Relaxed structures: Fm-3m CeO2(110) on P-43m Cu3NbS4(110)

2 cells of CeO2(110) on 1 of Cu3NbS4(110), with [001] along [001]; the film is strained by +0.5% and +0.5% in the plane and −0.3% along its normal. The learned potential PET-MAD placed the film on the substrate, for up to three pairs of terminations. DFT then relaxed up to 6 Å on each side of the interface, with the rest of the substrate held and the rest of the film rigid, and the same atoms of each slab alone.

The interface (20 Ce, 15 Cu, 5 Nb, 40 O and 20 S atoms), relaxed in r2SCAN+rVV10:
100
Lattice="5.4478 0 0 0 7.7043 0 0 0 51.84" pbc="T T F"
S 4.175 4.192 6.801
Cu 2.966 5.982 7.24
Nb 2.737 3.847 8.623
S 1.358 2.036 8.691
Cu 0.012 3.936 8.726
S 1.399 5.806 8.797
S 4.035 3.815 10.543
Cu 2.665 1.929 10.594
Cu 2.767 5.737 10.65
S 4.059 0.001 10.66
Cu 0 0 12.543
Nb 2.724 0 12.543
S 1.389 1.887 12.543
S 1.389 5.817 12.543
S 4.059 0 14.43
Cu 2.724 1.926 14.469
S 4.059 3.852 14.508
Cu 2.724 5.778 14.469
S 1.389 1.965 16.395
Cu 0 3.852 16.395
Nb 2.724 3.852 16.395
S 1.389 5.74 16.395
Cu 2.724 1.926 18.321
S 4.059 3.852 18.282
Cu 2.724 5.778 18.321
S 4.059 0 18.36
Cu 0 0 20.247
Nb 2.724 0 20.247
S 1.389 1.887 20.247
S 1.389 5.817 20.247
S 4.073 0.015 22.123
Cu 2.778 1.992 22.1
S 4.066 3.904 22.141
Cu 2.717 5.782 22.205
Cu 0.154 3.858 23.826
S 1.476 1.98 23.961
Nb 2.845 3.805 24.134
S 1.518 5.702 24.162
S 4.437 3.395 25.762
Cu 3.501 5.028 26.759
O 2.148 5.651 27.904
O 2.133 1.802 28.006
O 4.954 5.725 27.959
O 5.021 1.707 28.099
Ce 0.855 3.65 28.059
Ce 0.842 7.604 28.082
Ce 3.576 1.788 29.804
O 4.951 3.736 29.836
O 2.214 3.739 29.858
Ce 3.59 5.655 29.853
O 4.949 7.539 29.915
O 2.209 7.55 29.853
O 2.218 1.788 31.771
O 4.949 1.803 31.774
Ce 0.861 3.713 31.796
O 2.225 5.646 31.782
O 4.949 5.626 31.788
Ce 0.86 7.572 31.805
Ce 3.588 1.79 33.688
O 2.226 3.716 33.688
O 4.95 3.716 33.688
Ce 3.588 5.642 33.688
O 2.226 7.568 33.688
O 4.95 7.568 33.688
O 2.226 1.79 35.599
O 4.95 1.79 35.599
Ce 0.864 3.716 35.599
O 2.226 5.642 35.599
O 4.95 5.642 35.599
Ce 0.864 7.568 35.599
Ce 3.588 1.79 37.511
O 2.226 3.716 37.511
O 4.95 3.716 37.511
Ce 3.588 5.642 37.511
O 2.226 7.568 37.511
O 4.95 7.568 37.511
O 2.226 1.79 39.422
O 4.95 1.79 39.422
Ce 0.864 3.716 39.422
O 2.226 5.642 39.422
O 4.95 5.642 39.422
Ce 0.864 7.568 39.422
Ce 3.588 1.795 41.273
O 2.23 3.716 41.32
O 4.947 3.714 41.322
Ce 3.588 5.647 41.273
O 2.23 7.568 41.32
O 4.947 7.567 41.322
O 2.225 1.79 43.229
O 4.937 1.788 43.225
O 2.225 5.642 43.229
O 4.937 5.64 43.225
Ce 0.862 3.717 43.343
Ce 0.862 7.57 43.343
Ce 3.586 1.792 44.961
Ce 3.586 5.644 44.961
O 2.303 3.717 45.09
O 4.88 3.71 45.087
O 2.303 7.569 45.09
O 4.88 7.562 45.087

The strained slab of Fm-3m CeO2(110) alone (20 Ce and 40 O atoms), relaxed in r2SCAN+rVV10:
60
Lattice="5.4478 0 0 0 7.7043 0 0 0 30.24" pbc="T T F"
O 2.171 1.781 6.567
O 5.044 1.782 6.567
O 2.171 5.633 6.567
O 5.044 5.634 6.567
Ce 0.884 3.71 6.697
Ce 0.884 7.562 6.697
Ce 3.608 1.782 8.343
Ce 3.608 5.634 8.343
O 2.24 3.708 8.438
O 4.976 3.709 8.438
O 2.24 7.56 8.438
O 4.976 7.561 8.438
O 2.242 1.783 10.346
O 4.973 1.783 10.346
O 2.242 5.635 10.346
O 4.973 5.635 10.346
Ce 0.884 3.709 10.379
Ce 0.884 7.561 10.379
Ce 3.608 1.783 12.252
O 2.246 3.709 12.252
O 4.97 3.709 12.252
Ce 3.608 5.635 12.252
O 2.246 7.561 12.252
O 4.97 7.561 12.252
O 2.246 1.783 14.164
O 4.97 1.783 14.164
Ce 0.884 3.709 14.164
O 2.246 5.635 14.164
O 4.97 5.635 14.164
Ce 0.884 7.561 14.164
Ce 3.608 1.783 16.075
O 2.246 3.709 16.075
O 4.97 3.709 16.075
Ce 3.608 5.635 16.075
O 2.246 7.561 16.075
O 4.97 7.561 16.075
O 2.246 1.783 17.986
O 4.97 1.783 17.986
Ce 0.884 3.709 17.986
O 2.246 5.635 17.986
O 4.97 5.635 17.986
Ce 0.884 7.561 17.986
Ce 3.608 1.788 19.838
Ce 3.608 5.64 19.838
O 2.25 3.709 19.884
O 4.968 3.708 19.886
O 2.25 7.561 19.884
O 4.968 7.56 19.886
O 2.245 1.783 21.794
O 4.957 1.781 21.79
O 2.245 5.636 21.794
O 4.957 5.633 21.79
Ce 0.882 3.711 21.907
Ce 0.882 7.563 21.907
Ce 3.606 1.786 23.526
Ce 3.606 5.638 23.526
O 2.323 3.711 23.655
O 4.9 3.703 23.651
O 2.323 7.563 23.655
O 4.9 7.555 23.651
